Relaxed structures: Al0.1875Ga0.8125P/Al0.5Ga0.5P on Al0.1875Ga0.8125P(001)

Each layer is strained to the substrate's lattice, and an alloy is one quasirandom cell.

Bulk Al0.5Ga0.5P, strained in its (001) plane (Al0.5Ga0.5P), relaxed in r2SCAN+rVV10:
{"group": "C2", "cell": {"a": 10.88, "b": 10.88, "c": 10.923, "beta": 90.0}, "sites": [["Al", "4c", 0.125, 0.8748, 0.1255], ["Al", "4c", 0.1251, 0.3752, 0.1251], ["Al", "4c", 0.1251, 0.125, 0.3752], ["Al", "4c", 0.1252, 0.125, 0.8747], ["Ga", "4c", 0.1246, 0.625, 0.8746], ["Ga", "4c", 0.1247, 0.625, 0.3753], ["Ga", "4c", 0.125, 0.3753, 0.6247], ["Ga", "4c", 0.1251, 0.8747, 0.6246], ["P", "2a", 0, 0.25, 0], ["P", "2a", 0, 0.75, 0], ["P", "2b", 0, 0.2502, 0.5], ["P", "2b", 0, 0.7499, 0.5], ["P", "4c", 0, 0.5, 0.2503], ["P", "4c", 0.0001, 0.9999, 0.7496], ["P", "4c", 0.2499, 0.75, 0.7499], ["P", "4c", 0.2499, 0.5, 0.4999], ["P", "4c", 0.2499, 0.5001, 0.9998], ["P", "4c", 0.2499, 0.75, 0.2505]]}

A superlattice of the two layers (16 Al, 32 Ga and 48 P atoms), relaxed in r2SCAN:
96
Lattice="7.6933 0 0 0 7.6933 0 0 0 32.7131" pbc="T T T"
Ga 3.848 -0.001 0.677
Al 7.692 0 0.676
Ga 3.848 3.847 0.678
Ga 7.692 3.848 0.678
P 5.769 0 2.039
P 1.925 3.848 2.038
P 5.769 3.847 2.04
P 1.924 7.692 2.037
Ga 1.927 1.923 3.398
Ga 5.767 1.924 3.4
Ga 1.927 5.77 3.4
Ga 5.767 5.77 3.4
P 0 1.923 4.76
P 3.846 1.924 4.764
P 0 5.77 4.761
P 3.847 5.769 4.765
Al 0 0 6.12
Ga 3.847 0 6.126
Al 0 3.846 6.12
Ga 3.847 3.846 6.126
P 1.923 0 7.485
P 5.771 0 7.485
P 1.924 3.847 7.484
P 5.77 3.846 7.484
Ga 1.927 1.925 8.847
Ga 5.766 1.925 8.847
Ga 1.927 5.768 8.847
Ga 5.766 5.768 8.847
P 0 1.923 10.206
P 3.847 1.923 10.21
P 0 5.77 10.206
P 3.847 5.77 10.21
Al 0 0 11.567
Ga 3.847 0 11.57
Ga 0 3.847 11.566
Ga 3.847 3.846 11.567
P 1.923 0 12.93
P 5.77 0 12.929
P 1.924 3.846 12.927
P 5.769 3.847 12.926
Ga 1.925 1.926 14.29
Ga 5.768 1.926 14.288
Ga 1.925 5.768 14.288
Ga 5.768 5.768 14.287
P 7.692 1.923 15.649
P 0 5.771 15.647
P 3.847 5.768 15.649
P 3.848 1.925 15.651
Ga 3.848 3.848 17.011
Ga 7.692 3.849 17.008
Al 0.001 7.692 17.011
Ga 3.849 7.692 17.009
P 1.925 0 18.376
P 5.77 0.001 18.376
P 1.923 3.846 18.375
P 5.77 3.845 18.375
Al 1.925 1.925 19.741
Al 5.768 1.924 19.744
Al 1.924 5.769 19.738
Ga 5.767 5.768 19.737
P 0 1.923 21.108
P 3.846 1.925 21.11
P 3.846 5.771 21.107
P 7.692 5.771 21.105
Al -0.001 3.849 22.472
Ga 3.849 3.851 22.477
Al 3.848 7.692 22.477
Al 7.692 7.691 22.475
P 5.77 0 23.842
P 1.923 3.847 23.838
P 5.771 3.847 23.84
P 1.923 7.692 23.84
Al 1.924 1.924 25.204
Ga 5.768 1.926 25.207
Ga 1.925 5.767 25.207
Ga 5.768 5.768 25.206
P 3.846 1.924 26.57
P 7.692 1.925 26.568
P -0.001 5.77 26.568
P 3.847 5.77 26.569
Al 7.692 0 27.932
Ga 3.849 3.848 27.931
Ga 7.691 3.849 27.931
Ga 3.85 7.692 27.931
P 1.923 0 29.296
P 1.925 3.847 29.295
P 5.769 3.847 29.298
P 5.771 7.692 29.3
Al 1.925 1.925 30.66
Al 5.768 1.924 30.664
Al 1.924 5.768 30.658
Ga 5.767 5.767 30.663
P 0.001 1.924 32.025
P 3.846 1.925 32.026
P 0.001 5.77 32.025
P 3.845 5.768 32.026
